Relaxed structures from a DFT study of P substituting for Ni at the Σ5 (310)[001] symmetric tilt grain boundary in CsCl-type NiAl

They can include metastable forms and reference structures, such as a clean host or a free molecule. Learned potentials proposed many of the starting structures, and made any amorphous part.

A periodic cell (Al84Ni83P), relaxed in r2SCAN with the first 24 atoms held:
168
Lattice="8.5913 0 0 0 9.056 0 0 0 26.1439" pbc="T T T"
Ni 0 1.01 0
Ni 2.864 1.01 0
Ni 5.728 1.01 0
Al 1.432 5.395 0
Al 4.296 5.395 0
Al 7.159 5.395 0
Ni 0 7.196 1.179
Ni 2.864 7.196 1.179
Ni 5.728 7.196 1.179
Al 1.432 2.71 1.275
Al 4.296 2.71 1.275
Al 7.159 2.71 1.275
Al 1.432 0.002 1.853
Al 4.296 0.002 1.853
Al 7.159 0.002 1.853
Al 1.432 0.002 24.291
Al 4.296 0.002 24.291
Al 7.159 0.002 24.291
Al 1.432 2.71 24.869
Al 4.296 2.71 24.869
Al 7.159 2.71 24.869
Ni 0 7.196 24.965
Ni 2.864 7.196 24.965
Ni 5.728 7.196 24.965
Ni 2.862 4.569 2.002
Ni 5.728 4.569 2
Ni 8.588 4.569 2
Al 1.43 6.333 2.908
Al 4.295 6.331 2.908
Al 7.157 6.333 2.909
Ni 2.863 1.764 2.955
Ni 5.727 1.764 2.956
Ni 8.588 1.762 2.954
Ni 2.864 8.162 3.726
Ni 5.725 8.164 3.731
Ni 8.588 8.164 3.741
Al 1.428 3.614 3.837
Al 4.294 3.614 3.837
Al 7.157 3.615 3.839
Al 1.43 0.88 4.711
Al 4.293 0.88 4.713
Al 7.155 0.88 4.718
Ni 2.861 5.419 4.718
Ni 5.725 5.422 4.726
Ni 8.588 5.423 4.721
Ni 2.859 2.682 5.645
Ni 5.726 2.685 5.65
Al 1.432 7.242 5.571
Al 4.292 7.243 5.572
Al 7.153 7.243 5.576
Ni 8.588 2.683 5.651
Al 1.425 4.496 6.523
Al 4.287 4.491 6.526
Al 7.162 4.496 6.528
Ni 0.004 9.037 6.502
Ni 2.861 9.032 6.487
Ni 5.714 9.038 6.501
Al 1.437 1.768 7.435
Al 4.279 1.772 7.439
Al 7.155 1.766 7.443
Ni 0.003 6.322 7.372
Ni 2.862 6.317 7.369
Ni 5.712 6.315 7.378
Ni 2.832 3.571 8.342
Ni 5.734 3.574 8.329
Al 1.446 8.124 8.288
Al 4.277 8.142 8.29
Al 7.151 8.121 8.266
Ni 0.009 3.563 8.358
Ni 0.034 0.842 9.225
Al 1.437 5.393 9.2
Al 4.281 5.373 9.205
Al 7.154 5.392 9.188
Ni 2.838 0.874 9.297
Ni 5.693 0.885 9.259
Ni 5.69 7.206 10.023
Al 4.274 2.706 10.111
Ni 0.024 7.229 10.06
Ni 2.867 7.235 10.061
Al 1.386 2.653 10.227
Al 7.192 2.658 10.164
Al 7.14 8.949 10.895
Ni 8.577 4.51 11.019
Ni 2.835 4.438 11.067
Ni 5.755 4.43 11.063
Al 4.27 8.984 11.125
Al 1.428 9.051 11.167
Ni 5.662 1.801 11.834
Al 1.443 6.343 11.791
Al 4.295 6.323 11.789
Al 7.129 6.338 11.775
Ni 2.933 1.812 11.886
P 7.321 0.938 12.966
Al 1.448 3.647 13.048
Ni 8.541 8.034 13.009
Al 4.318 3.636 13.077
Al 7.191 3.693 13.063
Ni 2.857 8.096 13.05
Ni 5.771 8.129 13.109
Ni 5.712 1.825 14.282
Ni 0.082 1.95 14.271
Ni 2.873 1.865 14.264
Al 1.442 6.37 14.345
Al 4.309 6.373 14.343
Al 7.17 6.36 14.362
Al 4.274 9.045 14.99
Al 1.456 9.053 14.968
Ni 0.019 4.486 15.088
Ni 2.884 4.511 15.079
Ni 5.746 4.485 15.074
Al 7.177 9.007 15.171
Al 1.48 2.739 16.034
Al 4.298 2.731 16.011
Al 7.171 2.723 16.023
Ni 0.031 7.257 16.088
Ni 2.871 7.274 16.069
Ni 5.721 7.261 16.084
Ni 0.05 0.906 16.865
Ni 2.875 0.889 16.858
Ni 5.709 0.904 16.861
Al 1.448 5.427 16.938
Al 4.306 5.427 16.934
Al 7.171 5.424 16.939
Ni 0.015 3.614 17.82
Ni 2.883 3.625 17.832
Ni 5.732 3.617 17.823
Al 1.448 8.163 17.842
Al 4.3 8.163 17.842
Al 7.171 8.165 17.85
Al 1.448 1.795 18.704
Al 4.302 1.794 18.7
Al 7.169 1.792 18.691
Ni 0.011 6.35 18.762
Ni 2.873 6.349 18.767
Ni 5.735 6.352 18.76
Ni 0.011 0.001 19.638
Ni 5.734 0.001 19.635
Al 1.439 4.529 19.629
Al 4.307 4.531 19.631
Al 7.168 4.527 19.623
Ni 2.872 9.053 19.642
Ni 0.006 2.703 20.49
Ni 2.873 2.705 20.492
Ni 5.737 2.703 20.49
Al 1.439 7.263 20.567
Al 4.303 7.264 20.567
Al 7.166 7.265 20.565
Al 1.437 0.895 21.425
Al 4.302 0.894 21.424
Al 7.165 0.895 21.422
Ni 0.004 5.443 21.424
Ni 2.87 5.442 21.43
Ni 5.735 5.444 21.427
Al 1.435 3.627 22.306
Al 4.301 3.627 22.307
Al 7.164 3.626 22.306
Ni 0.003 8.175 22.409
Ni 2.868 8.174 22.413
Ni 5.732 8.174 22.412
Ni 0.001 1.77 23.186
Ni 2.866 1.772 23.183
Ni 5.73 1.771 23.183
Al 1.433 6.341 23.236
Al 4.299 6.341 23.236
Al 7.162 6.341 23.236
Ni 0.001 4.574 24.145
Ni 2.865 4.573 24.144
Ni 5.731 4.574 24.147

A periodic cell (Al84Ni83P), relaxed in r2SCAN with the first 24 atoms held:
168
Lattice="8.5913 0 0 0 9.056 0 0 0 26.1439" pbc="T T T"
Ni 0 1.01 0
Ni 2.864 1.01 0
Ni 5.728 1.01 0
Al 1.432 5.395 0
Al 4.296 5.395 0
Al 7.159 5.395 0
Ni 0 7.196 1.179
Ni 2.864 7.196 1.179
Ni 5.728 7.196 1.179
Al 1.432 2.71 1.275
Al 4.296 2.71 1.275
Al 7.159 2.71 1.275
Al 1.432 0.002 1.853
Al 4.296 0.002 1.853
Al 7.159 0.002 1.853
Al 1.432 0.002 24.291
Al 4.296 0.002 24.291
Al 7.159 0.002 24.291
Al 1.432 2.71 24.869
Al 4.296 2.71 24.869
Al 7.159 2.71 24.869
Ni 0 7.196 24.965
Ni 2.864 7.196 24.965
Ni 5.728 7.196 24.965
Ni -0.001 4.57 1.994
Ni 2.863 4.57 1.999
Ni 5.729 4.571 1.997
Al 1.431 6.336 2.904
Al 4.296 6.336 2.903
Al 7.161 6.336 2.904
Ni 2.864 1.767 2.958
Ni 5.729 1.765 2.956
Ni 8.59 1.766 2.956
Ni 0 8.165 3.728
Ni 2.864 8.166 3.73
Ni 5.73 8.166 3.732
Al 1.431 3.619 3.834
Al 4.298 3.619 3.834
Al 7.16 3.62 3.834
Al 1.431 0.883 4.713
Al 4.297 0.885 4.714
Al 7.161 0.883 4.716
Ni -0.001 5.434 4.715
Ni 2.865 5.432 4.706
Ni 5.731 5.434 4.71
Ni 2.864 2.691 5.644
Ni 5.734 2.689 5.648
Ni 8.588 2.688 5.646
Al 4.297 7.25 5.569
Al 1.431 7.25 5.572
Al 7.164 7.252 5.574
Al 1.43 4.515 6.505
Al 4.3 4.513 6.503
Al 7.161 4.513 6.513
Ni 0.004 9.043 6.5
Ni 2.865 9.034 6.489
Ni 5.727 9.039 6.496
Al 1.438 1.775 7.431
Al 4.292 1.775 7.429
Ni 0.004 6.337 7.393
Ni 2.868 6.331 7.367
Ni 5.727 6.334 7.372
Al 7.162 1.77 7.451
Ni 0.003 3.594 8.31
Ni 2.862 3.606 8.293
Ni 5.729 3.594 8.31
Al 1.443 8.142 8.292
Al 4.293 8.142 8.292
Al 7.162 8.146 8.282
Al 1.443 5.399 9.199
Al 4.293 5.403 9.191
Al 7.161 5.397 9.196
Ni 0.05 0.884 9.28
Ni 2.862 0.862 9.268
Ni 5.687 0.882 9.274
Ni 5.715 7.225 10.048
Al 1.458 2.718 10.1
Al 4.262 2.71 10.09
Al 7.158 2.697 10.124
Ni 0.027 7.219 10.053
Ni 2.873 7.246 10.065
Al 7.164 8.974 10.927
Ni 2.868 4.468 11.049
Ni 5.724 4.467 11.029
Ni 0.002 4.471 11.067
Al 4.274 9.014 11.145
Al 1.461 9.005 11.16
Ni 0.091 1.849 11.837
Al 1.455 6.34 11.801
Al 4.308 6.33 11.792
Al 7.159 6.334 11.787
Ni 2.854 1.829 11.873
Ni 5.607 1.881 11.85
P 7.147 0.877 13.072
Al 1.438 3.632 13.073
Al 4.279 3.661 13.073
Al 7.144 3.668 13.072
Ni 2.916 8.032 13.071
Ni 5.81 8.045 13.07
Ni 2.857 1.832 14.274
Ni 0.085 1.854 14.312
Ni 5.616 1.891 14.3
Al 1.456 6.344 14.345
Al 4.31 6.334 14.354
Al 7.161 6.339 14.359
Al 1.462 9.009 14.984
Al 4.276 9.018 14.997
Ni 0.004 4.473 15.079
Ni 2.87 4.472 15.097
Ni 5.725 4.472 15.119
Al 7.164 8.976 15.219
Al 1.459 2.721 16.045
Al 7.16 2.702 16.026
Al 4.263 2.714 16.056
Ni 0.029 7.223 16.092
Ni 2.874 7.249 16.08
Ni 5.714 7.227 16.098
Ni 0.051 0.886 16.866
Ni 2.863 0.864 16.877
Ni 5.687 0.885 16.872
Al 1.444 5.403 16.946
Al 4.294 5.407 16.955
Al 7.163 5.401 16.95
Ni 0.005 3.598 17.837
Ni 5.73 3.598 17.838
Ni 2.863 3.609 17.853
Al 1.443 8.143 17.852
Al 4.294 8.143 17.853
Al 7.163 8.148 17.863
Al 1.438 1.777 18.714
Al 4.293 1.778 18.716
Al 7.163 1.772 18.694
Ni 0.005 6.34 18.753
Ni 2.868 6.333 18.779
Ni 5.729 6.336 18.774
Al 1.43 4.518 19.64
Al 4.301 4.516 19.642
Al 7.163 4.516 19.633
Ni 0.005 9.045 19.645
Ni 5.728 9.042 19.649
Ni 2.866 9.036 19.656
Ni 2.864 2.694 20.5
Ni 5.734 2.691 20.496
Ni 8.589 2.691 20.497
Al 1.431 7.251 20.573
Al 4.298 7.251 20.575
Al 7.164 7.254 20.571
Al 1.431 0.885 21.431
Al 4.298 0.887 21.431
Al 7.161 0.884 21.428
Ni -0.001 5.435 21.429
Ni 2.864 5.434 21.439
Ni 5.732 5.436 21.434
Al 1.431 3.621 22.311
Al 4.298 3.62 22.311
Al 7.161 3.621 22.31
Ni 0 8.167 22.416
Ni 2.864 8.167 22.415
Ni 5.73 8.168 22.413
Ni 2.864 1.768 23.185
Ni 5.729 1.767 23.186
Ni 8.59 1.767 23.187
Al 1.431 6.336 23.24
Al 4.297 6.337 23.241
Al 7.161 6.337 23.24
Ni 2.863 4.571 24.145
Ni 5.729 4.572 24.147
Ni -0.001 4.571 24.151

A periodic cell (Al84Ni83P), relaxed in r2SCAN with the first 24 atoms held:
168
Lattice="8.5913 0 0 0 9.056 0 0 0 26.1439" pbc="T T T"
Ni 0 1.01 0
Ni 2.864 1.01 0
Ni 5.728 1.01 0
Al 1.432 5.395 0
Al 4.296 5.395 0
Al 7.159 5.395 0
Ni 0 7.196 1.179
Ni 2.864 7.196 1.179
Ni 5.728 7.196 1.179
Al 1.432 2.71 1.275
Al 4.296 2.71 1.275
Al 7.159 2.71 1.275
Al 1.432 0.002 1.853
Al 4.296 0.002 1.853
Al 7.159 0.002 1.853
Al 1.432 0.002 24.291
Al 4.296 0.002 24.291
Al 7.159 0.002 24.291
Al 1.432 2.71 24.869
Al 4.296 2.71 24.869
Al 7.159 2.71 24.869
Ni 0 7.196 24.965
Ni 2.864 7.196 24.965
Ni 5.728 7.196 24.965
Ni 0 4.577 1.998
Ni 2.863 4.578 1.999
Ni 5.727 4.579 2
Al 1.432 6.353 2.907
Al 4.295 6.351 2.906
Al 7.16 6.353 2.906
Ni 0 1.786 2.983
Ni 2.866 1.779 2.97
Ni 5.724 1.775 2.962
Ni 0.002 8.185 3.741
Ni 2.865 8.186 3.735
Ni 5.725 8.186 3.732
Al 1.436 3.641 3.84
Al 4.296 3.64 3.842
Al 7.154 3.642 3.837
Al 1.438 0.907 4.737
Al 4.295 0.911 4.736
Al 7.152 0.907 4.731
Ni 0.002 5.47 4.706
Ni 2.864 5.472 4.71
Ni 5.724 5.469 4.704
Ni 8.584 2.72 5.641
Al 1.431 7.291 5.594
Al 4.295 7.294 5.585
Al 7.16 7.288 5.588
Ni 2.876 2.726 5.665
Ni 5.725 2.724 5.669
Ni 2.875 0.027 6.544
Ni 5.724 0.026 6.525
Ni 8.584 0.02 6.522
Al 1.434 4.57 6.504
Al 4.3 4.574 6.519
Al 7.149 4.574 6.5
Al 1.435 1.82 7.446
Ni 2.865 6.409 7.397
Ni 5.727 6.405 7.386
Ni 8.587 6.389 7.422
Al 4.307 1.83 7.486
Al 7.145 1.822 7.468
Ni 8.569 3.646 8.227
Ni 2.86 3.694 8.301
Ni 5.738 3.702 8.341
Al 1.423 8.232 8.334
Al 7.148 8.222 8.335
Al 4.325 8.199 8.351
Al 1.415 5.508 9.209
Al 4.276 5.507 9.225
Al 7.159 5.508 9.212
Ni 2.912 0.892 9.343
Ni 8.557 0.974 9.348
Ni 5.739 0.919 9.38
Al 1.493 2.708 10.012
Al 4.288 2.778 10.125
Al 7.152 2.83 10.124
Ni 2.853 7.364 10.101
Ni 8.572 7.49 10.137
Ni 5.773 7.324 10.175
Ni 2.796 4.527 11.111
Ni 5.625 4.565 11.065
Al 1.43 0.131 11.279
Al 4.319 0.069 11.291
Al 7.179 0.121 11.339
P 0.424 4.379 11.436
Al 7.226 6.314 11.796
Al 4.273 6.411 11.821
Al 1.469 6.545 11.803
Ni 2.885 1.955 11.88
Ni 5.746 2.017 11.875
Ni 0.06 2.127 11.863
Al 4.301 3.662 13.122
Ni 5.735 8.029 13.114
Ni 8.58 7.97 13.114
Ni 2.886 8.062 13.148
Al 7.103 3.635 13.196
Al 1.533 3.496 13.39
Ni 8.568 1.716 14.243
Ni 2.925 1.7 14.262
Ni 5.716 1.74 14.25
Al 1.444 6.263 14.375
Al 4.3 6.275 14.374
Al 7.164 6.253 14.355
Al 4.32 8.941 15.021
Al 7.157 8.947 14.99
Al 1.432 8.958 14.999
Ni 2.894 4.426 15.175
Ni 5.716 4.415 15.159
Ni 8.588 4.41 15.157
Al 1.438 2.603 16.014
Al 4.308 2.62 16.016
Al 7.159 2.618 16.003
Ni 0.002 7.188 16.081
Ni 2.867 7.193 16.091
Ni 5.747 7.186 16.081
Ni 2.875 0.801 16.849
Ni 8.587 0.802 16.838
Ni 5.739 0.801 16.851
Al 1.435 5.364 16.975
Al 4.305 5.372 16.985
Al 7.164 5.361 16.972
Ni 0.005 3.54 17.811
Ni 2.87 3.542 17.815
Ni 5.733 3.54 17.823
Al 1.433 8.097 17.843
Al 4.305 8.093 17.848
Al 7.167 8.094 17.847
Al 1.434 1.726 18.686
Al 4.301 1.726 18.69
Al 7.166 1.727 18.689
Ni 0.003 6.299 18.794
Ni 2.865 6.303 18.792
Ni 5.737 6.301 18.792
Al 1.435 4.471 19.628
Al 4.299 4.473 19.63
Al 7.165 4.47 19.629
Ni 0.004 9.003 19.641
Ni 2.866 9.005 19.638
Ni 5.732 9.004 19.641
Ni 0.006 2.653 20.482
Ni 2.866 2.654 20.48
Ni 5.73 2.654 20.481
Al 1.435 7.227 20.58
Al 4.299 7.227 20.578
Al 7.163 7.227 20.581
Al 1.435 0.86 21.424
Al 4.297 0.861 21.424
Al 7.162 0.861 21.424
Ni 0.003 5.407 21.432
Ni 2.866 5.408 21.431
Ni 5.731 5.407 21.431
Al 1.435 3.598 22.301
Al 4.297 3.597 22.3
Al 7.161 3.597 22.301
Ni 0.002 8.152 22.419
Ni 2.866 8.152 22.418
Ni 5.729 8.152 22.417
Ni 0.001 1.754 23.182
Ni 2.864 1.754 23.183
Ni 5.728 1.755 23.183
Al 1.433 6.324 23.241
Al 4.297 6.324 23.24
Al 7.16 6.324 23.241
Ni 0 4.562 24.138
Ni 2.865 4.562 24.139
Ni 5.728 4.562 24.138

A slab (Al84Ni83P, net moment 1.6 μB), relaxed in r2SCAN with the first 24 atoms held:
168
Lattice="8.5913 0 0 0 9.056 0 0 0 38.56" pbc="T T F"
Al 1.433 8.987 15.665
Al 4.297 8.987 15.665
Al 7.16 8.987 15.665
Al 1.433 2.622 16.239
Al 4.297 2.622 16.239
Al 7.16 2.622 16.239
Ni 0.001 7.125 16.329
Ni 2.865 7.125 16.329
Ni 5.728 7.125 16.329
Ni 0.001 0.925 17.533
Ni 2.865 0.925 17.533
Ni 5.728 0.925 17.533
Al 1.433 5.325 17.505
Al 4.297 5.325 17.505
Al 7.16 5.325 17.505
Ni 0.001 7.131 18.692
Ni 2.865 7.131 18.692
Ni 5.728 7.131 18.692
Al 1.433 2.632 18.786
Al 4.297 2.632 18.786
Al 7.16 2.632 18.786
Al 1.433 8.985 19.389
Al 4.297 8.985 19.389
Al 7.16 8.985 19.389
P 1.443 6.13 5.968
Al 1.499 8.828 6.473
Al 4.354 8.845 6.505
Al 7.09 8.848 6.508
Ni 2.872 4.601 6.634
Ni 5.589 4.541 6.692
Al 1.489 2.735 7.303
Al 4.277 2.671 7.266
Al 7.086 2.726 7.319
Ni 8.589 7.169 7.338
Ni 2.945 7.136 7.352
Ni 5.734 7.118 7.452
Ni 0.013 0.921 7.974
Ni 2.891 0.819 8.152
Ni 5.707 0.866 8.214
Al 7.209 5.347 8.232
Al 1.395 5.348 8.332
Al 4.275 5.381 8.397
Ni 0.005 3.502 9.175
Ni 2.858 3.52 9.216
Ni 5.726 3.523 9.23
Al 1.427 8.079 9.166
Al 4.301 8.062 9.202
Al 7.182 8.084 9.171
Al 1.425 1.673 10.009
Al 4.288 1.699 10.043
Al 7.181 1.684 10.022
Ni 5.764 6.261 10.143
Ni 8.589 6.269 10.126
Ni 2.834 6.274 10.174
Al 1.426 4.426 10.991
Al 4.294 4.438 11.004
Al 7.171 4.428 10.979
Ni 0.002 8.944 11.027
Ni 2.856 8.948 11.007
Ni 5.741 8.953 10.996
Ni 0.004 2.592 11.837
Ni 2.858 2.596 11.847
Ni 5.733 2.601 11.85
Al 1.424 7.172 11.944
Al 4.303 7.17 11.931
Al 7.166 7.169 11.937
Al 1.433 0.803 12.784
Al 4.298 0.803 12.777
Al 7.161 0.805 12.784
Ni 0 5.346 12.791
Ni 5.735 5.348 12.799
Ni 2.86 5.354 12.801
Al 1.432 3.535 13.666
Al 4.296 3.536 13.666
Al 7.162 3.535 13.665
Ni 0 8.093 13.78
Ni 2.868 8.091 13.775
Ni 5.729 8.093 13.769
Ni 0.002 1.693 14.536
Ni 2.866 1.689 14.536
Ni 5.727 1.691 14.536
Al 1.431 6.257 14.608
Al 4.298 6.256 14.604
Al 7.161 6.256 14.606
Ni 0.001 4.484 15.505
Ni 2.864 4.487 15.5
Ni 5.729 4.484 15.506
Ni 0.002 4.506 19.497
Ni 2.866 4.507 19.5
Ni 5.728 4.507 19.499
Al 1.433 6.27 20.427
Al 4.297 6.271 20.428
Al 7.161 6.27 20.427
Ni 0.001 1.699 20.488
Ni 2.865 1.698 20.488
Ni 5.729 1.698 20.487
Al 1.433 3.563 21.345
Al 4.298 3.563 21.346
Al 7.161 3.563 21.345
Ni 0.001 8.09 21.274
Ni 2.865 8.09 21.275
Ni 5.729 8.09 21.274
Ni 0.002 5.37 22.235
Ni 2.866 5.371 22.234
Ni 5.73 5.371 22.236
Al 1.433 0.814 22.254
Al 4.298 0.814 22.254
Al 7.161 0.814 22.254
Ni 0.002 2.644 23.148
Ni 2.866 2.644 23.149
Ni 5.73 2.644 23.149
Al 1.434 7.18 23.13
Al 4.298 7.18 23.13
Al 7.162 7.18 23.13
Al 1.434 4.463 24.048
Al 4.298 4.463 24.048
Al 7.162 4.463 24.048
Ni 0.003 8.974 24.058
Ni 2.866 8.975 24.059
Ni 5.73 8.975 24.059
Al 1.435 1.742 24.945
Al 4.299 1.742 24.945
Al 7.162 1.742 24.945
Ni 0.003 6.265 24.961
Ni 2.866 6.264 24.961
Ni 5.731 6.264 24.961
Ni 0.003 3.556 25.85
Ni 2.867 3.556 25.85
Ni 5.731 3.556 25.851
Al 1.435 8.072 25.861
Al 4.299 8.072 25.861
Al 7.163 8.072 25.861
Ni 0.003 0.859 26.746
Ni 2.867 0.859 26.746
Ni 5.731 0.859 26.746
Al 1.435 5.347 26.795
Al 4.299 5.347 26.795
Al 7.163 5.347 26.795
Al 1.436 2.676 27.666
Al 4.3 2.676 27.666
Al 7.163 2.676 27.666
Ni 0.004 7.142 27.66
Ni 2.868 7.142 27.661
Ni 5.731 7.142 27.66
Al 1.436 8.982 28.519
Al 4.299 8.982 28.519
Al 7.163 8.982 28.519
Ni 0.004 4.466 28.675
Ni 2.868 4.466 28.675
Ni 5.731 4.466 28.675
Ni 0.004 1.723 29.398
Ni 2.867 1.723 29.398
Ni 5.731 1.723 29.398
Al 1.436 6.288 29.569
Al 4.3 6.288 29.568
Al 7.163 6.288 29.568
Ni 0.004 8.128 30.229
Ni 2.868 8.128 30.229
Ni 5.731 8.128 30.229
Al 1.436 3.506 30.441
Al 4.3 3.506 30.441
Al 7.163 3.506 30.441
Al 1.436 0.706 31.291
Al 4.3 0.706 31.291
Al 7.164 0.706 31.291
Ni 0.004 2.456 32.028
Ni 2.868 2.456 32.028
Ni 5.732 2.456 32.028

A slab (Al84Ni83P, net moment 1.8 μB), relaxed in r2SCAN with the first 24 atoms held:
168
Lattice="8.5913 0 0 0 9.056 0 0 0 38.56" pbc="T T F"
Al 1.433 8.987 15.665
Al 4.297 8.987 15.665
Al 7.16 8.987 15.665
Al 1.433 2.622 16.239
Al 4.297 2.622 16.239
Al 7.16 2.622 16.239
Ni 0.001 7.125 16.329
Ni 2.865 7.125 16.329
Ni 5.728 7.125 16.329
Ni 0.001 0.925 17.533
Ni 2.865 0.925 17.533
Ni 5.728 0.925 17.533
Al 1.433 5.325 17.505
Al 4.297 5.325 17.505
Al 7.16 5.325 17.505
Ni 0.001 7.131 18.692
Ni 2.865 7.131 18.692
Ni 5.728 7.131 18.692
Al 1.433 2.632 18.786
Al 4.297 2.632 18.786
Al 7.16 2.632 18.786
Al 1.433 8.985 19.389
Al 4.297 8.985 19.389
Al 7.16 8.985 19.389
P 1.421 6.152 5.958
Al 1.257 8.584 6.518
Al 7.172 8.667 6.55
Al 4.362 8.855 6.521
Ni 0.091 4.542 6.607
Ni 2.823 4.57 6.642
Ni 5.718 4.556 6.672
Al 1.447 2.674 7.266
Al 4.299 2.667 7.256
Al 7.149 2.714 7.254
Ni 2.93 7.116 7.378
Ni 5.647 7.129 7.487
Ni 2.777 0.762 8.014
Ni 8.583 0.839 8.117
Ni 5.787 0.864 8.166
Al 7.219 5.442 8.266
Al 4.282 5.341 8.358
Al 1.407 5.41 8.388
Ni 0.004 3.527 9.17
Ni 2.853 3.507 9.177
Ni 5.74 3.507 9.2
Al 1.426 8.061 9.203
Al 4.279 8.089 9.207
Al 7.186 8.052 9.181
Al 1.437 1.679 9.997
Al 4.282 1.683 9.986
Al 7.175 1.696 10.019
Ni 5.742 6.268 10.134
Ni 0.002 6.261 10.196
Ni 2.853 6.285 10.175
Al 1.44 4.416 10.99
Al 4.294 4.426 10.979
Al 7.159 4.425 10.974
Ni 2.86 8.956 11.02
Ni 5.734 8.966 10.992
Ni 8.588 8.958 11.003
Ni 0.005 2.591 11.831
Ni 2.87 2.583 11.825
Ni 5.723 2.594 11.838
Al 4.306 7.177 11.938
Al 7.153 7.181 11.947
Al 1.432 7.183 11.961
Al 1.429 0.806 12.782
Al 4.298 0.805 12.778
Al 7.162 0.806 12.78
Ni -0.001 5.348 12.781
Ni 5.728 5.345 12.789
Ni 2.869 5.35 12.789
Al 1.437 3.532 13.657
Al 4.295 3.534 13.658
Al 7.16 3.533 13.656
Ni 2.869 8.096 13.786
Ni 5.729 8.099 13.779
Ni 8.59 8.1 13.789
Ni 0.001 1.694 14.54
Ni 2.866 1.691 14.537
Ni 5.728 1.692 14.536
Al 1.433 6.256 14.605
Al 4.298 6.255 14.603
Al 7.159 6.255 14.602
Ni 0.001 4.482 15.487
Ni 2.865 4.484 15.499
Ni 5.728 4.481 15.502
Ni 0.002 4.507 19.496
Ni 2.866 4.507 19.499
Ni 5.729 4.507 19.499
Al 1.433 6.27 20.427
Al 4.297 6.27 20.427
Al 7.161 6.27 20.427
Ni 0.001 1.698 20.488
Ni 2.865 1.699 20.488
Ni 5.729 1.699 20.487
Al 1.433 3.563 21.345
Al 4.298 3.563 21.345
Al 7.161 3.563 21.345
Ni 0.002 8.09 21.275
Ni 2.865 8.091 21.275
Ni 5.729 8.09 21.274
Ni 0.002 5.371 22.234
Ni 2.866 5.371 22.234
Ni 5.73 5.371 22.236
Al 1.433 0.814 22.254
Al 4.298 0.814 22.254
Al 7.161 0.814 22.254
Ni 0.002 2.644 23.149
Ni 2.866 2.644 23.148
Ni 5.73 2.644 23.148
Al 1.434 7.18 23.131
Al 4.298 7.18 23.13
Al 7.162 7.18 23.13
Al 1.434 4.463 24.048
Al 4.298 4.463 24.048
Al 7.162 4.463 24.048
Ni 0.003 8.975 24.058
Ni 2.866 8.975 24.058
Ni 5.73 8.974 24.059
Al 1.435 1.742 24.945
Al 4.299 1.742 24.945
Al 7.162 1.742 24.945
Ni 0.003 6.265 24.962
Ni 2.867 6.265 24.961
Ni 5.73 6.264 24.96
Ni 0.003 3.555 25.85
Ni 2.867 3.555 25.85
Ni 5.731 3.556 25.85
Al 1.435 8.072 25.861
Al 4.299 8.072 25.861
Al 7.163 8.072 25.861
Ni 0.003 0.859 26.746
Ni 2.867 0.859 26.746
Ni 5.731 0.858 26.746
Al 1.435 5.347 26.795
Al 4.299 5.347 26.795
Al 7.163 5.347 26.795
Al 1.436 2.676 27.666
Al 4.3 2.676 27.666
Al 7.163 2.676 27.666
Ni 0.004 7.142 27.66
Ni 2.868 7.142 27.66
Ni 5.731 7.142 27.66
Al 1.436 8.982 28.519
Al 4.3 8.982 28.519
Al 7.163 8.982 28.519
Ni 0.004 4.466 28.675
Ni 2.868 4.466 28.675
Ni 5.732 4.466 28.675
Ni 0.004 1.723 29.398
Ni 2.868 1.723 29.398
Ni 5.731 1.723 29.398
Al 1.436 6.288 29.568
Al 4.3 6.288 29.568
Al 7.163 6.288 29.568
Ni 0.004 8.128 30.229
Ni 2.868 8.128 30.229
Ni 5.731 8.128 30.229
Al 1.436 3.506 30.441
Al 4.3 3.506 30.441
Al 7.163 3.506 30.441
Al 1.436 0.706 31.291
Al 4.3 0.706 31.291
Al 7.164 0.706 31.291
Ni 0.004 2.456 32.028
Ni 2.868 2.456 32.028
Ni 5.732 2.456 32.028
